Relaxed point defects in RhNi2Si6 (Immm)

Each is one defect in a periodic cell, named by the atoms that it adds and removes. Nearby atoms may have rearranged, and its site needn't be the most stable one. Unless it was free, the lattice is the bulk crystal's, which may come from another functional.

One interstitial H atom (HNi10Rh5Si30), relaxed in r2SCAN with the lattice free:
46
Lattice="5.7072 -5.7386 -2.7702 -7.6719 -0.0731 -5.518 26.8677 0.2557 5.4956" pbc="T T T"
Si -1.926 -3.842 -6.887
Ni -0.015 -3.791 -5.535
Ni 3.832 -3.814 -5.523
Si 15.288 -5.631 -4.275
Si 1.905 -3.791 -4.198
Si 5.757 -3.781 -4.187
Si 9.591 -3.724 -4.193
Si -0.024 -1.953 -4.119
Si 3.82 -1.953 -4.126
Si -1.967 -0.07 -3.98
Rh 21.071 -5.589 -2.794
Rh 13.298 -5.549 -2.79
H 12.173 -4.454 -2.771
Ni 1.896 -1.93 -2.797
Ni 5.753 -1.934 -2.805
Ni 9.586 -1.87 -2.762
Si 5.7 0 -1.569
Si 3.827 -1.946 -1.464
Si -1.905 -0.03 -1.462
Si 1.927 0.012 -1.496
Si 9.573 -3.729 -1.354
Si 17.258 -3.662 -1.368
Si 21.09 -3.604 -1.398
Si 7.661 -1.881 -1.437
Si 11.517 -1.882 -1.438
Si 15.369 -1.833 -1.434
Si 15.296 -5.634 -1.319
Si 26.836 -5.516 -1.307
Si 13.457 -3.61 -1.286
Ni 23.035 -3.601 -0.068
Ni 15.362 -3.689 -0.008
Ni 19.179 -3.665 -0.038
Rh 3.837 0.014 -0.011
Rh 11.501 0.1 -0.033
Rh 19.213 0.157 -0.025
Si 26.819 -5.513 1.241
Si 21.14 -3.537 1.228
Si 24.937 -3.579 1.299
Si 15.351 -1.836 1.395
Si 19.179 -1.807 1.404
Si 23.03 -1.768 1.39
Si 13.439 0.116 1.43
Si 17.292 0.157 1.455
Ni 24.942 -1.751 2.742
Ni 21.125 -1.743 2.738
Si 26.864 -1.738 4.065
